Relaxed structures from a DFT study of the etch step (*N)2SiF2 + CH2F2(g) → (*N)SiF3 + *N(CH2F) (CH2F2 breaking the Si-N back bond; once the site has reacted with 1 HF; the site also has a dative bond to *NH2) on β-Si3N4(0001) with 6.0 NH2 and 6.0 NH per nm²

They can include metastable forms and reference structures, such as a clean host or a free molecule. Learned potentials proposed many of the starting structures, and made any amorphous part.

A slab (CF4H46N68Si45), relaxed in r2SCAN+rVV10 with the first 60 atoms held:
164
Lattice="13.1581 0 0 -6.5791 11.3953 0 0 0 25" pbc="T T F"
H 10.907 0.976 6
H 6.859 1.361 6
H 1.971 1.461 6
H 4.328 4.775 6
H 0.28 5.159 6
H 8.55 5.26 6
H -2.251 8.573 6
H 6.859 8.958 6
H 1.971 9.058 6
H 4.546 1.866 6.36
H -0.657 2.727 6.36
H 9.269 3.005 6.359
H -2.033 5.664 6.36
H 5.922 6.525 6.36
H 2.689 6.803 6.359
H 4.546 9.463 6.36
H -0.657 10.323 6.36
H -3.89 10.602 6.359
N 8.772 0 7.197
Si 10.487 0.212 7.197
Si 7.731 1.379 7.197
Si 1.52 2.207 7.197
N -0.203 2.392 7.197
N 4.609 2.426 7.197
N 8.752 2.779 7.197
N 2.193 3.798 7.197
Si 3.908 4.011 7.197
Si 1.152 5.177 7.197
Si 8.099 6.006 7.197
N -1.97 6.225 7.197
N 6.376 6.191 7.197
N 2.173 6.577 7.197
N -4.386 7.597 7.197
Si -2.672 7.809 7.197
Si 7.731 8.975 7.197
Si 1.52 9.804 7.197
N -0.203 9.989 7.197
N 4.609 10.023 7.197
N -4.406 10.375 7.197
N 4.386 0 8.649
N 10.985 1.02 8.649
N 1.97 1.372 8.649
N 6.783 1.406 8.649
Si 5.059 1.591 8.649
Si -1.152 2.42 8.649
Si 9.251 3.586 8.649
N -2.193 3.799 8.649
N 4.406 4.818 8.649
N 0.203 5.205 8.649
N 8.549 5.171 8.649
Si -1.52 5.389 8.649
Si 5.427 6.218 8.649
Si 2.672 7.384 8.649
N 4.386 7.597 8.649
N -2.173 8.617 8.649
N 1.97 8.969 8.649
N 6.782 9.003 8.649
Si 5.059 9.188 8.649
Si -1.152 10.017 8.649
Si -3.908 11.183 8.649
N 8.757 0.027 10.114
Si 10.476 0.219 10.102
Si 7.727 1.417 10.108
N -0.222 2.399 10.11
N 4.609 2.423 10.084
N 8.76 2.813 10.105
Si 3.9 4.005 10.118
Si 1.159 5.182 10.133
Si 8.08 5.989 10.102
N -1.931 6.214 10.107
N 6.355 6.164 10.094
N 2.172 6.596 10.095
N 8.779 7.567 10.119
Si -2.665 7.792 10.095
Si 7.739 8.943 10.087
Si 1.51 9.833 10.083
N -0.212 9.987 10.083
N 4.622 10.036 10.09
N -4.344 10.3 10.053
Si 1.516 2.166 10.154
N 2.181 3.783 10.19
Si -3.825 11.162 11.44
N 1.96 1.258 11.521
Si -1.191 2.4 11.533
Si 2.683 7.468 11.507
N -2.186 8.627 11.542
N 6.789 8.932 11.525
N 1.963 9.028 11.532
Si -1.136 9.999 11.543
N 10.877 1.074 11.557
N 6.773 1.469 11.558
Si 5.047 1.616 11.555
Si 9.253 3.61 11.574
N 4.358 4.831 11.582
N 0.254 5.232 11.639
N 8.551 5.186 11.56
Si -1.481 5.403 11.582
Si 5.404 6.221 11.552
N 4.394 7.623 11.614
Si 5.078 9.211 11.552
N -2.148 11.388 11.631
N -2.169 3.812 11.695
F 13.085 0.001 12.135
N -0.032 2.341 12.92
N 4.449 2.467 12.902
H 0.68 3.079 12.874
N -2.052 6.286 12.925
N 6.442 6.254 12.906
N 2.177 6.704 12.919
N -0.164 9.991 12.939
N 4.48 10.045 12.924
N -4.505 10.457 12.925
Si 10.425 0.24 13.017
Si 7.684 1.398 13.029
N 8.726 2.76 12.963
Si 8.131 6.053 13
Si -2.685 7.867 13.012
Si 7.678 8.966 12.993
Si 1.53 9.824 13.015
Si 1.048 0.783 13.06
Si 3.903 4.069 13.091
N 8.723 0.032 13.174
Si 1.134 5.411 13.157
N -4.382 7.658 13.155
H 3.904 1.835 13.485
H 9.481 2.73 13.645
N 2.203 4.105 13.638
H -2.45 5.666 13.629
H 6.096 6.905 13.61
H 4.047 9.405 13.587
H -3.778 10.427 13.644
H -0.505 10.685 13.605
H 2.823 6.87 13.68
H -0.546 2.507 13.784
F 2.263 1.327 14.049
N 10.875 1.16 14.418
N 6.649 1.316 14.401
H 5.654 4.898 14.391
N 8.683 5.246 14.426
H -0.571 6.345 14.411
N -2.275 8.782 14.411
N 6.684 8.868 14.393
F 0.267 0.292 14.461
H 5.927 2.015 14.513
N 4.669 4.7 14.5
N 2.064 9.03 14.464
H 6.079 9.666 14.54
H 8.358 4.3 14.567
N 0.202 5.712 14.562
H -1.31 9.015 14.587
H 1.595 8.175 14.735
H 11.779 0.933 14.819
C 2.133 3.758 15.045
H 4.241 5.472 14.992
H 10.172 1.128 15.143
H -0.099 4.936 15.134
H 7.224 8.703 15.233
H 7.084 1.077 15.281
H 2.892 3.035 15.322
H 8.599 5.79 15.274
H -2.76 8.521 15.258
H 2.112 9.663 15.252
F 0.889 3.159 15.37
H 2.178 4.63 15.704

A slab (CF4H46N68Si45), relaxed in r2SCAN+rVV10 with the first 60 atoms held:
164
Lattice="13.1581 0 0 -6.5791 11.3953 0 0 0 25" pbc="T T F"
H 10.907 0.976 6
H 6.859 1.361 6
H 1.971 1.461 6
H 4.328 4.775 6
H 0.28 5.159 6
H 8.55 5.26 6
H -2.251 8.573 6
H 6.859 8.958 6
H 1.971 9.058 6
H 4.546 1.866 6.36
H -0.657 2.727 6.36
H 9.268 3.005 6.359
H -2.033 5.664 6.36
H 5.922 6.525 6.36
H 2.69 6.803 6.359
H 4.546 9.463 6.36
H -0.657 10.323 6.36
H -3.89 10.602 6.359
N 8.772 0 7.197
Si 10.487 0.212 7.197
Si 7.731 1.378 7.197
Si 1.52 2.207 7.197
N -0.203 2.392 7.197
N 4.609 2.426 7.197
N 8.752 2.779 7.197
N 2.193 3.798 7.197
Si 3.908 4.011 7.197
Si 1.152 5.177 7.197
Si 8.099 6.006 7.197
N -1.97 6.225 7.197
N 6.376 6.19 7.197
N 2.173 6.577 7.197
N -4.386 7.597 7.197
Si -2.672 7.809 7.197
Si 7.731 8.975 7.197
Si 1.52 9.804 7.197
N -0.203 9.989 7.197
N 4.609 10.023 7.197
N -4.406 10.375 7.197
N 4.386 0 8.649
N 10.985 1.02 8.649
N 1.97 1.372 8.649
N 6.782 1.406 8.649
Si 5.059 1.591 8.649
Si -1.152 2.42 8.649
Si 9.251 3.586 8.649
N -2.193 3.798 8.649
N 4.406 4.818 8.649
N 0.203 5.205 8.649
N 8.549 5.171 8.649
Si -1.52 5.39 8.649
Si 5.427 6.218 8.649
Si 2.672 7.384 8.649
N 4.386 7.597 8.649
N -2.173 8.617 8.649
N 1.97 8.969 8.649
N 6.782 9.003 8.649
Si 5.059 9.188 8.649
Si -1.152 10.017 8.649
Si -3.908 11.183 8.649
N 8.766 0.01 10.125
Si 10.483 0.19 10.094
Si 7.729 1.398 10.104
N -0.227 2.409 10.088
N 4.61 2.422 10.087
N 8.761 2.792 10.091
Si 3.908 4.003 10.124
Si 1.167 5.185 10.126
Si 8.083 6.009 10.098
N -1.933 6.213 10.098
N 6.361 6.183 10.082
N 2.179 6.593 10.099
N -4.376 7.59 10.135
Si -2.654 7.799 10.106
Si 7.746 8.983 10.099
Si 1.5 9.817 10.094
N -0.217 9.996 10.087
N 4.624 10.019 10.089
N -4.37 10.36 10.069
Si 1.503 2.157 10.168
N 2.182 3.775 10.214
Si -1.257 2.402 11.459
Si 9.222 3.612 11.548
N 8.516 5.173 11.549
Si 5.415 6.234 11.535
Si 2.692 7.455 11.526
N 1.943 9.001 11.547
Si -1.158 10.012 11.55
Si -3.886 11.161 11.534
N 4.401 0.012 11.615
N 10.977 0.989 11.559
N 1.833 1.268 11.621
N 6.786 1.452 11.557
Si 5.061 1.605 11.553
N 10.95 3.812 11.622
N 4.388 4.833 11.581
N 0.259 5.23 11.64
Si -1.496 5.396 11.562
N 4.402 7.625 11.6
N -2.127 8.581 11.553
N 6.809 9.027 11.551
Si 5.095 9.206 11.556
H 0.401 3.423 12.4
N -0.104 2.621 12.788
N 4.491 2.475 12.9
N 8.754 2.733 12.929
N -2.077 6.235 12.914
N 6.447 6.304 12.881
N 2.255 6.637 12.945
N -0.159 10.033 12.931
N 4.493 10.026 12.922
N -4.259 10.169 12.852
Si 10.466 0.217 13.042
Si 7.707 1.383 13.024
Si 8.118 6.008 13.012
Si -2.687 7.836 13.02
Si 7.747 8.942 13.015
Si 1.533 9.827 13.022
Si 3.978 4.083 13.1
Si 1.18 5.357 13.144
N 8.758 0.026 13.188
F 0.11 0.11 13.24
N 8.782 7.572 13.206
Si 1.121 1.364 13.304
H 4.014 1.846 13.539
H 9.509 2.716 13.612
H -0.586 2.984 13.611
H -2.515 5.604 13.584
H 3.032 6.608 13.602
H 6.113 6.985 13.564
H 4.094 9.385 13.603
H -3.6 10.254 13.616
H -0.51 10.698 13.619
N 2.264 4.037 13.654
F 2.532 1.009 14.032
H 5.659 5.193 14.273
H -0.701 6.097 14.294
N 10.926 1.162 14.408
N 6.69 1.33 14.409
N 4.694 4.936 14.421
N 8.621 5.145 14.421
N 0.07 5.458 14.445
N -2.179 8.667 14.439
N 6.735 8.894 14.41
N 2.079 9.021 14.449
H 5.96 2.019 14.522
H 8.286 4.203 14.555
H 1.76 8.083 14.638
H -1.202 8.879 14.564
H 6.126 9.686 14.555
H 11.879 1.163 14.751
F 0.574 1.738 14.874
C 2.221 3.939 15.112
H 10.28 1.119 15.183
H 7.114 1.072 15.287
H 4.589 4.475 15.312
H 8.575 5.682 15.275
H -2.626 8.39 15.301
H 7.223 8.657 15.263
H 2.067 9.594 15.281
H 0.411 5.503 15.391
H 1.25 3.601 15.452
F 3.145 2.991 15.577
H 2.519 4.875 15.607

A slab (CF4H46N68Si45), relaxed in r2SCAN+rVV10 with the first 60 atoms held:
164
Lattice="13.1581 0 0 -6.5791 11.3953 0 0 0 25" pbc="T T F"
H 10.907 0.976 6
H 6.859 1.361 6
H 1.971 1.461 6
H 4.328 4.775 6
H 0.28 5.159 6
H 8.55 5.26 6
H -2.251 8.573 6
H 6.859 8.958 6
H 1.971 9.058 6
H 4.546 1.866 6.36
H -0.657 2.727 6.36
H 9.269 3.005 6.359
H -2.033 5.664 6.36
H 5.922 6.525 6.36
H 2.689 6.803 6.359
H 4.546 9.463 6.36
H -0.657 10.323 6.36
H -3.89 10.602 6.359
N 8.772 0 7.197
Si 10.487 0.212 7.197
Si 7.731 1.379 7.197
Si 1.52 2.207 7.197
N -0.203 2.392 7.197
N 4.609 2.426 7.197
N 8.752 2.779 7.197
N 2.193 3.798 7.197
Si 3.908 4.011 7.197
Si 1.152 5.177 7.197
Si 8.099 6.006 7.197
N -1.97 6.225 7.197
N 6.376 6.191 7.197
N 2.173 6.577 7.197
N -4.386 7.597 7.197
Si -2.672 7.809 7.197
Si 7.731 8.975 7.197
Si 1.52 9.804 7.197
N -0.203 9.989 7.197
N 4.609 10.023 7.197
N -4.406 10.375 7.197
N 4.386 0 8.649
N 10.985 1.02 8.649
N 1.97 1.372 8.649
N 6.783 1.406 8.649
Si 5.059 1.591 8.649
Si -1.152 2.42 8.649
Si 9.251 3.586 8.649
N -2.193 3.799 8.649
N 4.406 4.818 8.649
N 0.203 5.205 8.649
N 8.549 5.171 8.649
Si -1.52 5.389 8.649
Si 5.427 6.218 8.649
Si 2.672 7.384 8.649
N 4.386 7.597 8.649
N -2.173 8.617 8.649
N 1.97 8.969 8.649
N 6.782 9.003 8.649
Si 5.059 9.188 8.649
Si -1.152 10.017 8.649
Si -3.908 11.183 8.649
N -4.34 10.299 10.047
N 8.777 0.018 10.123
Si 10.497 0.209 10.113
Si 7.725 1.393 10.101
Si 1.512 2.195 10.116
N 4.616 2.417 10.09
N 8.728 2.797 10.082
Si 3.918 4.002 10.127
Si 1.16 5.186 10.106
Si 8.069 6.003 10.097
N -1.935 6.239 10.079
N 6.347 6.189 10.092
N 2.175 6.595 10.098
N 8.775 7.575 10.125
Si -2.665 7.805 10.101
Si 7.74 8.952 10.088
Si 1.516 9.825 10.091
N -0.206 9.98 10.087
N 4.627 10.023 10.094
N -0.227 2.405 10.164
N 2.192 3.79 10.19
N 2.026 1.228 11.453
Si 9.184 3.627 11.528
N 10.875 3.868 11.496
Si -1.518 5.408 11.534
Si 2.667 7.447 11.536
N 1.972 9.014 11.541
N 6.804 9.002 11.541
Si -3.819 11.067 11.491
N 10.989 1.014 11.588
N 6.781 1.43 11.552
Si 5.058 1.587 11.555
Si -1.275 2.488 11.586
N 4.382 4.819 11.593
N 0.219 5.207 11.567
N 8.482 5.184 11.553
Si 5.405 6.221 11.557
N 4.382 7.615 11.638
N -2.158 8.589 11.561
Si 5.09 9.194 11.552
Si -1.126 9.973 11.56
N -2.14 11.366 11.632
C 1.375 1.484 12.673
H 1.107 2.523 12.719
H 0.549 0.788 12.865
N 4.493 2.451 12.91
N 8.732 2.734 12.915
N -1.995 6.248 12.933
N 6.44 6.285 12.904
N 2.118 6.664 12.947
N 4.59 10.068 12.933
N -4.38 10.265 12.876
Si 10.456 0.219 13.047
Si 7.703 1.369 13.014
Si 1.151 5.271 13.017
Si 8.114 6.018 13.018
Si 7.734 8.933 13.011
Si 1.553 9.806 13.026
N -0.142 9.978 12.953
Si 3.959 4.06 13.117
Si -2.664 7.822 13.051
N 8.753 0.011 13.158
N -0.787 2.871 13.221
N -4.367 7.586 13.178
H 4.038 1.83 13.569
N 2.267 4.087 13.586
H -2.41 5.636 13.633
H 2.887 6.594 13.612
H 6.05 6.874 13.635
H 4.232 9.432 13.644
H -0.484 10.668 13.623
H 9.416 2.772 13.663
H -1.646 3.144 13.683
H -3.94 10.597 13.721
F 2.197 1.302 13.823
H -0.307 2.253 13.85
N 6.695 1.301 14.408
N 4.665 4.91 14.437
H 5.665 5.033 14.427
N 8.657 5.168 14.422
N 6.765 8.922 14.432
H 5.991 2.014 14.539
H -0.606 4.752 14.545
N -2.165 8.524 14.528
N 2.154 9.042 14.453
N 10.793 0.994 14.565
H 8.264 4.261 14.624
N 0.295 5.207 14.575
H -1.244 8.93 14.591
H 6.133 9.688 14.604
H 1.872 8.104 14.685
H 11.727 1.076 14.939
H 0.185 6.094 15.054
H -2.83 9.013 15.105
H 10.182 0.641 15.29
H 7.143 1.06 15.279
Si 1.787 3.946 15.254
H 8.714 5.736 15.257
H 7.23 8.626 15.277
H 2.16 9.632 15.273
H 4.353 4.61 15.351
F 0.614 2.958 15.746
F 3.005 2.987 15.775
F 2.129 5.129 16.296

A slab (CF4H46N68Si45), relaxed in r2SCAN+rVV10 with the first 60 atoms held:
164
Lattice="13.1581 0 0 -6.5791 11.3953 0 0 0 25" pbc="T T F"
H 10.907 0.976 6
H 6.859 1.361 6
H 1.971 1.461 6
H 4.328 4.775 6
H 0.28 5.159 6
H 8.55 5.26 6
H -2.251 8.573 6
H 6.859 8.958 6
H 1.971 9.058 6
H 4.546 1.866 6.36
H -0.657 2.727 6.36
H 9.269 3.005 6.359
H -2.033 5.664 6.36
H 5.922 6.525 6.36
H 2.689 6.803 6.359
H 4.546 9.463 6.36
H -0.657 10.323 6.36
H -3.89 10.602 6.359
N 8.772 0 7.197
Si 10.487 0.212 7.197
Si 7.731 1.379 7.197
Si 1.52 2.207 7.197
N -0.203 2.392 7.197
N 4.609 2.426 7.197
N 8.752 2.779 7.197
N 2.193 3.798 7.197
Si 3.908 4.011 7.197
Si 1.152 5.177 7.197
Si 8.099 6.006 7.197
N -1.97 6.225 7.197
N 6.376 6.191 7.197
N 2.173 6.577 7.197
N -4.386 7.597 7.197
Si -2.672 7.809 7.197
Si 7.731 8.975 7.197
Si 1.52 9.804 7.197
N -0.203 9.989 7.197
N 4.609 10.023 7.197
N -4.406 10.375 7.197
N 4.386 0 8.649
N 10.985 1.02 8.649
N 1.97 1.372 8.649
N 6.783 1.406 8.649
Si 5.059 1.591 8.649
Si -1.152 2.42 8.649
Si 9.251 3.586 8.649
N -2.193 3.799 8.649
N 4.406 4.818 8.649
N 0.203 5.205 8.649
N 8.549 5.171 8.649
Si -1.52 5.389 8.649
Si 5.427 6.218 8.649
Si 2.672 7.384 8.649
N 4.386 7.597 8.649
N -2.173 8.617 8.649
N 1.97 8.969 8.649
N 6.782 9.003 8.649
Si 5.059 9.188 8.649
Si -1.152 10.017 8.649
Si -3.908 11.183 8.649
N -4.334 10.295 10.042
N 8.775 0.014 10.129
Si 10.496 0.211 10.112
Si 7.725 1.392 10.102
Si 1.503 2.196 10.113
N 4.614 2.42 10.089
N 8.728 2.796 10.08
Si 3.909 4.003 10.121
Si 1.15 5.192 10.134
Si 8.069 5.999 10.098
N -1.93 6.241 10.079
N 6.349 6.188 10.089
N 2.178 6.59 10.09
N 8.775 7.572 10.134
Si -2.665 7.803 10.097
Si 7.742 8.953 10.089
Si 1.516 9.818 10.093
N -0.206 9.982 10.087
N 4.625 10.027 10.089
N -0.233 2.406 10.166
N 2.183 3.79 10.203
N 2.018 1.217 11.441
Si 9.187 3.624 11.529
N 10.874 3.874 11.488
Si -1.515 5.409 11.536
Si 5.405 6.227 11.547
Si 2.684 7.432 11.524
N 1.964 8.993 11.541
N 6.806 9.023 11.541
Si 5.09 9.201 11.545
Si -3.817 11.062 11.488
N 10.989 1.01 11.588
N 6.782 1.437 11.556
Si 5.059 1.597 11.554
Si -1.284 2.49 11.596
N 4.382 4.822 11.584
N 0.224 5.239 11.619
N 8.466 5.175 11.558
N 4.395 7.623 11.612
N -2.161 8.596 11.555
Si -1.126 9.982 11.557
N -2.14 11.376 11.636
C 1.366 1.473 12.651
H 1.085 2.507 12.694
H 0.547 0.774 12.863
N 4.492 2.481 12.904
N 8.759 2.719 12.917
N -2.085 6.235 12.912
N 6.425 6.293 12.903
N 2.229 6.58 12.91
N -0.145 9.977 12.949
N 4.577 10.062 12.928
N -4.364 10.261 12.876
Si 10.454 0.219 13.048
Si 7.711 1.366 13.015
Si 8.096 6.02 13.017
Si -2.695 7.834 13.024
Si 7.726 8.95 13.013
Si 1.548 9.796 13.02
Si 3.948 4.088 13.103
Si 1.12 5.307 13.131
N -0.78 2.863 13.201
N 8.768 7.591 13.197
N 2.17 11.393 13.162
H 4.104 1.844 13.59
H 9.495 2.697 13.619
H -2.561 5.608 13.562
H 2.991 6.56 13.583
H 6.051 6.917 13.614
H 4.214 9.421 13.632
H -0.5 10.645 13.632
H -1.427 3.469 13.679
N 2.25 4.055 13.666
H -3.746 10.394 13.669
F 2.201 1.303 13.807
H -0.292 2.306 13.872
H -0.722 6.052 14.348
N 6.698 1.311 14.408
N 4.631 4.947 14.427
N 8.631 5.156 14.414
N -2.215 8.686 14.441
N 6.739 8.936 14.427
N 2.128 8.987 14.432
H 6.014 2.041 14.547
H 8.318 4.205 14.542
H 5.629 5.075 14.469
N 0.12 5.516 14.513
N 10.776 0.989 14.567
H 1.809 8.043 14.592
H -1.232 8.864 14.582
H 6.109 9.713 14.569
H 11.704 1.179 14.909
Si 2.061 3.451 15.231
H 10.224 0.572 15.305
H 7.155 1.068 15.275
H 4.226 4.883 15.346
H 8.61 5.677 15.279
H 0.592 5.833 15.348
H -2.665 8.386 15.293
H 7.244 8.724 15.276
H 2.063 9.538 15.278
F 0.754 2.645 15.61
F 3.289 2.564 15.707
F 2.109 4.62 16.322
